Relaxed point defects in W15Li13N28 (C2/m)

Each is one defect in a periodic cell, named by the atoms that it adds and removes. Nearby atoms may have rearranged, and its site needn't be the most stable one. Unless it was free, the lattice is the bulk crystal's, which may come from another functional.

One N vacancy (Li26N55W30), relaxed in r2SCAN:
111
Lattice="-10.0366 0 0.0089 -2.5092 10.157 0.0022 -2.4908 -10.157 -10.4371" pbc="T T T"
Li -10.011 -8.507 -10.424
Li -4.983 -8.471 -10.421
Li -7.473 -7.053 -10.43
Li -7.485 -1.669 -10.427
N -8.333 -8.753 -9.181
N -3.316 -8.76 -9.186
N -10.818 -1.394 -9.17
N -5.823 -1.407 -9.176
N -13.439 0.013 -9.162
N -8.42 -0.007 -9.172
N -5.845 -7.26 -9.061
N -10.875 -7.233 -9.067
N -8.325 -5.792 -9.076
N -3.319 -5.822 -9.07
N -13.382 -2.868 -9.081
N -8.337 -2.903 -9.067
N -5.816 -4.368 -9.049
N -10.788 -4.271 -8.494
W -11.796 -5.881 -7.861
W -11.864 -2.791 -7.855
W -11.739 0.016 -7.856
W -6.705 -0.005 -7.854
W -9.199 -7.264 -7.841
W -4.19 -7.287 -7.846
W -6.63 -5.822 -7.81
W -9.004 -4.411 -7.837
W -4.168 -4.358 -7.818
W -6.637 -2.91 -7.843
W -9.177 -1.47 -7.825
W -4.197 -1.432 -7.829
W -9.184 1.469 -7.831
W -4.168 1.462 -7.836
N -10.864 -1.493 -6.652
N -8.373 -0.026 -6.652
N -10.881 1.434 -6.654
N -5.859 1.422 -6.655
N -8.384 -5.816 -6.585
N -3.309 -5.82 -6.6
N -5.833 -4.35 -6.591
N -8.4 -2.919 -6.603
N -3.324 -2.886 -6.581
N -5.864 -1.439 -6.642
N -3.344 0.014 -6.633
N -13.377 2.941 -6.602
N -8.348 2.87 -6.589
Li -7.509 -4.358 -5.168
Li -5.053 -2.923 -5.199
Li -2.513 -1.462 -5.186
Li -7.487 -1.443 -5.2
Li -10.023 0.035 -5.189
Li -5.015 0.004 -5.207
Li -12.545 1.433 -5.204
Li -7.508 1.477 -5.205
Li -10.002 2.9 -5.198
Li -5.013 2.931 -5.2
Li -7.551 4.334 -5.193
Li -2.687 -4.364 -5.099
Li -9.925 -2.751 -5.079
Li -12.464 4.183 -5.09
N -6.697 -2.891 -3.805
N -1.674 -2.895 -3.838
N -9.192 -1.421 -3.76
N -4.182 -1.433 -3.761
N -11.705 -0.004 -3.768
N -6.687 -0.002 -3.77
N -9.196 1.429 -3.755
N -4.18 1.424 -3.764
N -11.704 2.878 -3.816
N -6.697 2.893 -3.815
N -9.179 4.342 -3.801
N -4.162 4.346 -3.837
N -11.692 5.817 -3.824
N -6.687 5.815 -3.802
W -10.89 -1.484 -2.588
W -5.872 -1.483 -2.589
W -8.342 -0.001 -2.565
W -3.323 -0.004 -2.575
W -10.891 1.48 -2.586
W -5.874 1.481 -2.594
W -8.359 2.895 -2.566
W -3.338 2.895 -2.581
W -10.843 4.349 -2.593
W -5.824 4.346 -2.598
W -8.337 5.803 -2.584
W -3.316 5.801 -2.615
W -10.864 7.259 -2.562
W -5.846 7.257 -2.57
N -6.677 2.907 -1.358
N -1.665 2.913 -1.369
N -4.16 4.361 -1.381
N -11.702 5.798 -1.368
N -4.17 7.244 -1.371
N -1.633 -0.002 -1.251
N -9.178 4.367 -1.344
N -6.674 5.798 -1.35
N -9.189 7.243 -1.335
N -6.651 0.003 -1.245
N -9.223 1.418 -1.229
N -4.194 1.431 -1.237
N -11.734 8.741 -1.231
N -6.707 8.74 -1.234
W -5.008 0.033 -0.067
Li -7.442 4.285 -0.092
Li -10.159 5.783 -0.099
W -10.051 0.012 -0.038
Li -10.043 3.085 -0.019
Li -2.539 4.373 -0.015
Li -4.983 5.778 -0.034
Li -2.543 7.065 -0.008
Li -7.452 7.152 -0.026
Li -10.025 8.525 -0.009
